Relaxed structures from a DFT study of these cases:
- rutile TiO2 with 1 La for Ti and 1 Sb for Ti in 8 formula units; lowest arrangement found, stress-free
- anatase TiO2 with 1 La for Ti and 1 Sb for Ti in 8 formula units; lowest arrangement found, stress-free
- α-PbO2-type TiO2 with 1 La for Ti and 1 Sb for Ti in 8 formula units; lowest arrangement found, stress-free

They can include metastable forms, forms that only their symmetry keeps from distorting, and reference structures, such as a clean host or a free molecule. Many lattices were held, and may come from another functional. Learned potentials proposed many of the starting structures, and made any amorphous part.

A crystal, started in the rutile structure (1 La, 16 O, 1 Sb and 6 Ti atoms), loosely relaxed in PBEsol with the lattice free:
24
Lattice="4.5733 4.5591 -0.0072 5.303 -5.289 0.0766 -4.983 0.4193 -6.1425" pbc="T T T"
Ti -0.057 0.102 -5.878
O 1.439 1.32 -5.768
O -1.196 -1.462 -5.645
O 0.511 4.137 -4.849
Ti 2.262 -2.253 -4.711
O 1.059 -0.956 -4.547
O 3.897 0.633 -4.505
O -0.885 0.889 -4.523
Ti 2.625 1.912 -4.43
O 3.597 -1.768 -3.414
O 1.674 -3.454 -3.279
Sb 5 -0.399 -3.14
O 1.421 1.384 -2.966
O 3.202 3.12 -2.966
Ti -0.169 0.162 -2.941
O 6.018 -1.399 -1.705
Ti 1.969 2.605 -1.608
O 4.327 -4.305 -1.511
O 0.818 -0.82 -1.523
La 2.623 -2.359 -1.399
O 4.116 0.169 -1.426
Ti 0.026 -0.036 -0.111
O 6.565 -3.736 -0.031
O 8.344 -2.013 -0.047

A crystal, started in the rutile structure (LaTi6SbO16), relaxed in PBEsol with the lattice free:
{"group": "C2", "cell": {"a": 14.124, "b": 6.45, "c": 6.937, "beta": 116.92}, "sites": [["La", "2b", 0, 0.3171, 0.5], ["O", "4c", 0.0068, 0.3841, 0.8332], ["O", "4c", 0.0244, 0.8982, 0.7297], ["O", "4c", 0.1206, 0.6866, 0.1387], ["O", "4c", 0.1228, 0.0769, 0.1462], ["O", "4c", 0.1458, 0.5746, 0.6396], ["O", "4c", 0.1625, 0.1594, 0.6541], ["O", "4c", 0.2373, 0.3695, 0.0414], ["O", "4c", 0.2398, 0.3716, 0.4206], ["Sb", "2a", 0, 0.8859, 0], ["Ti", "4c", 0.1168, 0.3842, 0.1088], ["Ti", "4c", 0.1505, 0.8645, 0.7024], ["Ti", "4c", 0.2483, 0.8809, 0.3088]]}

A crystal, started in the rutile structure (LaTi6SbO16), relaxed in r2SCAN+rVV10 with the lattice free:
{"group": "C2", "cell": {"a": 14.117, "b": 6.46, "c": 6.875, "beta": 116.75}, "sites": [["La", "2b", 0, 0.3105, 0.5], ["O", "4c", 0.0064, 0.3869, 0.8328], ["O", "4c", 0.0221, 0.8992, 0.726], ["O", "4c", 0.1199, 0.6881, 0.1357], ["O", "4c", 0.122, 0.0779, 0.1432], ["O", "4c", 0.1451, 0.5743, 0.64], ["O", "4c", 0.1634, 0.1577, 0.6566], ["O", "4c", 0.2386, 0.3691, 0.0403], ["O", "4c", 0.2402, 0.3711, 0.4228], ["Sb", "2a", 0, 0.8869, 0], ["Ti", "4c", 0.1173, 0.3856, 0.1094], ["Ti", "4c", 0.1495, 0.8628, 0.6997], ["Ti", "4c", 0.2483, 0.8807, 0.3031]]}

A crystal, started in the rutile structure (LaTi6SbO16), relaxed in LDA with the lattice free:
{"group": "C2", "cell": {"a": 13.976, "b": 6.429, "c": 6.762, "beta": 116.93}, "sites": [["La", "2b", 0, 0.3018, 0.5], ["O", "4c", 0.0048, 0.3878, 0.8301], ["O", "4c", 0.0191, 0.9035, 0.718], ["O", "4c", 0.1205, 0.6884, 0.1334], ["O", "4c", 0.1234, 0.0793, 0.1421], ["O", "4c", 0.1428, 0.5723, 0.6384], ["O", "4c", 0.1649, 0.1563, 0.6582], ["O", "4c", 0.2396, 0.3688, 0.039], ["O", "4c", 0.241, 0.3706, 0.4229], ["Sb", "2a", 0, 0.8888, 0], ["Ti", "4c", 0.118, 0.387, 0.1123], ["Ti", "4c", 0.1483, 0.861, 0.6953], ["Ti", "4c", 0.2488, 0.8818, 0.2982]]}

A crystal, started in the columbite structure (LaTi6SbO16), loosely relaxed in PBEsol with the lattice free:
{"group": "C2", "cell": {"a": 9.441, "b": 11.235, "c": 5.023, "beta": 91.35}, "sites": [["La", "2a", 0, 0.3893, 0], ["O", "4c", 0.106, 0.9486, 0.3261], ["O", "4c", 0.1151, 0.5707, 0.8289], ["O", "4c", 0.118, 0.0612, 0.8283], ["O", "4c", 0.1221, 0.6891, 0.3317], ["O", "4c", 0.1309, 0.2039, 0.3028], ["O", "4c", 0.1312, 0.4492, 0.3856], ["O", "4c", 0.1339, 0.8125, 0.8428], ["O", "4c", 0.1689, 0.2932, 0.7885], ["Sb", "2b", 0, 0.0912, 0.5], ["Ti", "2a", 0, 0.9082, 0], ["Ti", "2b", 0, 0.588, 0.5], ["Ti", "4c", 0.2352, 0.6628, 0.0237], ["Ti", "4c", 0.2423, 0.8385, 0.5117]]}

A crystal, started in the columbite structure (1 La, 16 O, 1 Sb and 6 Ti atoms), loosely relaxed in PBEsol with the lattice free:
24
Lattice="-0.1391 0.0497 5.0498 4.7293 5.557 -0.0728 -4.8304 5.6405 0.1835" pbc="T T T"
O -0.854 5.101 0.118
O 3.609 4.797 0.413
O -1.326 2.037 0.482
O -1.406 7.688 0.476
Ti -0.052 6.554 1.137
Ti 2.343 3.731 1.304
La -2.5 4.203 1.339
Ti -0.109 0.97 1.388
O 1.099 4.844 2.021
O 1.161 7.623 2.073
O 1.217 2.075 2.163
O -4.144 5.146 2.541
O -1.107 5.987 2.609
O 3.465 6.201 2.943
O -1.563 8.998 3.108
O -1.257 3.356 3.166
Ti -0.086 4.769 3.631
Sb 2.225 7.485 3.762
Ti -0.39 10.213 3.953
Ti -2.854 7.614 4.133
O 0.952 8.957 4.425
O 1.003 6.213 4.566
O 1.154 3.39 4.656
O -3.901 6.239 5.039

A crystal, started in the columbite structure (LaTi6SbO16), loosely relaxed in PBEsol with the lattice free:
{"group": "C2", "cell": {"a": 9.493, "b": 11.224, "c": 4.974, "beta": 91.59}, "sites": [["La", "2a", 0, 0.6221, 0], ["O", "4c", 0.107, 0.0532, 0.3286], ["O", "4c", 0.1134, 0.9421, 0.8187], ["O", "4c", 0.1166, 0.4336, 0.8399], ["O", "4c", 0.1264, 0.8045, 0.2878], ["O", "4c", 0.1277, 0.3068, 0.3401], ["O", "4c", 0.1306, 0.5516, 0.379], ["O", "4c", 0.1334, 0.1872, 0.8401], ["O", "4c", 0.1675, 0.7122, 0.7784], ["Sb", "2b", 0, 0.4196, 0.5], ["Ti", "2a", 0, 0.0876, 0], ["Ti", "2b", 0, 0.8983, 0.5], ["Ti", "4c", 0.226, 0.159, 0.5066], ["Ti", "4c", 0.2486, 0.8415, 0.9817]]}

A crystal, started in the columbite structure (1 La, 16 O, 1 Sb and 6 Ti atoms), loosely relaxed in PBEsol with the lattice free:
24
Lattice="-0.0882 -0.1357 4.9747 4.819 5.653 -0.2298 -4.6195 5.4859 -0.0709" pbc="T T T"
O -1.352 2.417 0.348
O 3.705 5.189 0.3
O -1.103 7.72 0.599
Ti 0.306 6.478 0.909
Ti 2.601 3.909 1.053
Ti -2.006 4.183 1.124
Ti -0.188 1.392 1.367
O 1.382 5.059 1.882
O 1.269 7.719 1.895
O 1.017 2.602 2.057
O -0.91 5.549 2.128
O -3.486 5.179 2.202
O -1.348 3.289 2.693
O 3.681 6.435 2.738
O -1.032 9.134 2.697
Ti 0.237 4.264 3.252
Ti 2.226 7.6 3.442
La -2.035 7.033 3.458
Sb 0.119 10.422 3.527
O 1.044 6.334 4.207
O 1.409 9.163 4.37
O 1.402 3.558 4.493
O -0.984 4.896 4.771
O -3.793 6.207 4.811

A crystal, started in the columbite structure (1 La, 16 O, 1 Sb and 6 Ti atoms), loosely relaxed in PBEsol with the lattice free:
24
Lattice="0.1082 0.0999 4.9944 4.7889 5.6182 0.2126 -4.6282 5.4859 0.012" pbc="T T T"
O 3.834 5.032 0.401
O -1.204 1.961 0.459
O -1.118 4.669 0.471
Ti 2.241 4.12 0.921
Ti 0.214 0.815 1.129
La -0.174 6.823 1.212
Ti -2.315 3.601 1.259
O 1.451 2.011 1.916
O -3.59 4.708 2.081
O 1.06 4.818 2.19
O 1.542 7.699 2.479
O -1.208 8.959 2.497
O -1.154 3.323 2.918
O 3.874 6.082 3.04
O -0.965 6.24 3.353
Ti -2.393 7.5 3.626
Ti -0.009 4.612 3.708
Ti -0.078 9.808 3.768
Sb 2.678 7.332 4.002
O 1.174 3.424 4.563
O -3.331 6.243 4.596
O 1.552 5.87 4.757
O -1.154 8.406 4.828
O 1.461 8.773 4.917

A crystal, started in the columbite structure (LaTi6SbO16), relaxed in PBEsol with the lattice free:
{"group": "C2", "cell": {"a": 9.263, "b": 11.225, "c": 5.053, "beta": 93.97}, "sites": [["La", "2a", 0, 0.88, 0], ["O", "4c", 0.1088, 0.559, 0.8132], ["O", "4c", 0.1166, 0.0653, 0.8389], ["O", "4c", 0.1199, 0.4395, 0.3312], ["O", "4c", 0.124, 0.1918, 0.3408], ["O", "4c", 0.1288, 0.951, 0.3807], ["O", "4c", 0.1291, 0.7687, 0.7072], ["O", "4c", 0.1378, 0.7043, 0.251], ["O", "4c", 0.1467, 0.3149, 0.8673], ["Sb", "2a", 0, 0.4293, 0], ["Ti", "2b", 0, 0.0823, 0.5], ["Ti", "2b", 0, 0.6468, 0.5], ["Ti", "4c", 0.2362, 0.1605, 0.037], ["Ti", "4c", 0.2377, 0.3346, 0.5283]]}

A crystal, started in the columbite structure (LaTi6SbO16), loosely relaxed in r2SCAN+rVV10 with the lattice free:
{"group": "C2", "cell": {"a": 9.256, "b": 11.219, "c": 5.057, "beta": 93.84}, "sites": [["La", "2a", 0, 0.88, 0], ["O", "4c", 0.1092, 0.5582, 0.8145], ["O", "4c", 0.1169, 0.0655, 0.8385], ["O", "4c", 0.1187, 0.4405, 0.3301], ["O", "4c", 0.1228, 0.1924, 0.3404], ["O", "4c", 0.1299, 0.9514, 0.3807], ["O", "4c", 0.1303, 0.7685, 0.7079], ["O", "4c", 0.138, 0.7032, 0.2525], ["O", "4c", 0.1455, 0.3154, 0.867], ["Sb", "2a", 0, 0.4293, 0], ["Ti", "2b", 0, 0.0828, 0.5], ["Ti", "2b", 0, 0.6442, 0.5], ["Ti", "4c", 0.2361, 0.1605, 0.0361], ["Ti", "4c", 0.2371, 0.3352, 0.5269]]}

A crystal, started in the columbite structure (LaTi6SbO16), loosely relaxed in LDA with the lattice free:
{"group": "C2", "cell": {"a": 9.199, "b": 11.044, "c": 5.011, "beta": 93.86}, "sites": [["La", "2a", 0, 0.8785, 0], ["O", "4c", 0.1104, 0.5583, 0.8155], ["O", "4c", 0.1156, 0.0643, 0.8383], ["O", "4c", 0.1168, 0.4447, 0.3369], ["O", "4c", 0.1216, 0.1955, 0.3387], ["O", "4c", 0.1295, 0.9525, 0.3809], ["O", "4c", 0.1297, 0.7676, 0.7066], ["O", "4c", 0.1382, 0.703, 0.2521], ["O", "4c", 0.148, 0.3151, 0.8689], ["Sb", "2a", 0, 0.4286, 0], ["Ti", "2b", 0, 0.0818, 0.5], ["Ti", "2b", 0, 0.638, 0.5], ["Ti", "4c", 0.2355, 0.1606, 0.037], ["Ti", "4c", 0.2376, 0.3338, 0.5261]]}
